Relaxed crystal structures

Ni2SiP (P212121), relaxed in PBE:
{"group": "P2_12_12_1", "cell": {"a": 6.205, "b": 4.867, "c": 6.789}, "sites": [["Ni", "4a", 0.2188, 0.0102, 0.0975], ["Ni", "4a", 0.7967, 0.9944, 0.884], ["P", "4a", 0.5653, 0.1875, 0.1123], ["Si", "4a", 0.4425, 0.7938, 0.8678]]}

CaNi2P2 (I4/mmm), relaxed in PBE:
{"group": "I4/mmm", "cell": {"a": 3.922, "c": 9.363}, "sites": [["Ca", "2a", 0, 0, 0], ["Ni", "4d", 0, 0.5, 0.25], ["P", "4e", 0, 0, 0.3755]]}

Mg2Ni3P (R-3m), relaxed in PBE:
{"group": "R-3m", "cell": {"a": 4.991, "c": 10.852}, "sites": [["Mg", "6c", 0, 0, 0.374], ["Ni", "9d", 0.5, 0, 0.5], ["P", "3a", 0, 0, 0]]}

Ni2Si3P (Pn-3m), relaxed in PBE:
{"group": "Pn-3m", "origin": 2, "cell": {"a": 5.47}, "sites": [["Ni", "4b", 0, 0, 0], ["P", "2a", 0.25, 0.25, 0.25], ["Si", "6d", 0.25, 0.75, 0.75]]}

NiBeP (Pnma), relaxed in PBE:
{"group": "Pnma", "cell": {"a": 7.411, "b": 3.718, "c": 5.04}, "sites": [["Be", "4c", 0.8492, 0.25, 0.0044], ["Ni", "4c", 0.8634, 0.25, 0.5117], ["P", "4c", 0.1069, 0.25, 0.2342]]}

MgNiP (Pnma), relaxed in PBE:
{"group": "Pnma", "cell": {"a": 6.284, "b": 3.848, "c": 6.826}, "sites": [["Ni", "4c", 0.8448, 0.25, 0.0655], ["Mg", "4c", 0.99, 0.25, 0.6845], ["P", "4c", 0.2151, 0.25, 0.113]]}

Ni3Si2P2 (C2/m), relaxed in PBE:
{"group": "C2/m", "cell": {"a": 10.748, "b": 3.424, "c": 5.646, "beta": 118.97}, "sites": [["Ni", "2a", 0, 0, 0], ["Ni", "4i", 0.2669, 0, 0.3215], ["P", "4i", 0.0891, 0, 0.4493], ["Si", "4i", 0.6474, 0, -0.0169]]}

Ni7Si2P10 (C2/m), relaxed in PBE:
{"group": "C2/m", "cell": {"a": 27.427, "b": 3.464, "c": 5.537, "beta": 100.93}, "sites": [["Ni", "2a", 0, 0, 0], ["Ni", "4i", 0.5814, 0, 0.5764], ["Ni", "4i", 0.1609, 0, 0.1484], ["Ni", "4i", 0.2553, 0, 0.3084], ["P", "4i", 0.0324, 0, 0.4076], ["P", "4i", 0.5492, 0, 0.9253], ["P", "4i", 0.614, 0, 0.2321], ["P", "4i", 0.1311, 0, 0.7446], ["P", "4i", 0.1954, 0, 0.5522], ["Si", "4i", 0.7139, 0, 0.0488]]}

Ni7Si4P8 (C2/m), relaxed in PBE:
{"group": "C2/m", "cell": {"a": 28.053, "b": 3.379, "c": 5.557, "beta": 100.54}, "sites": [["Ni", "2a", 0, 0, 0], ["Ni", "4i", 0.5795, 0, 0.5708], ["Ni", "4i", 0.1593, 0, 0.1373], ["Ni", "4i", 0.2518, 0, 0.3097], ["P", "4i", 0.0311, 0, 0.4037], ["P", "4i", 0.5498, 0, 0.9246], ["P", "4i", 0.6134, 0, 0.2318], ["P", "4i", 0.1292, 0, 0.7413], ["Si", "4i", 0.1929, 0, 0.5503], ["Si", "4i", 0.7134, 0, 0.0379]]}

NiAlP (Pnma), relaxed in PBE:
{"group": "Pnma", "cell": {"a": 6.344, "b": 4.069, "c": 6.168}, "sites": [["Ni", "4c", 0.8964, 0.25, 0.0662], ["Al", "4c", 1.0412, 0.25, 0.6941], ["P", "4c", 0.2613, 0.25, 0.0759]]}
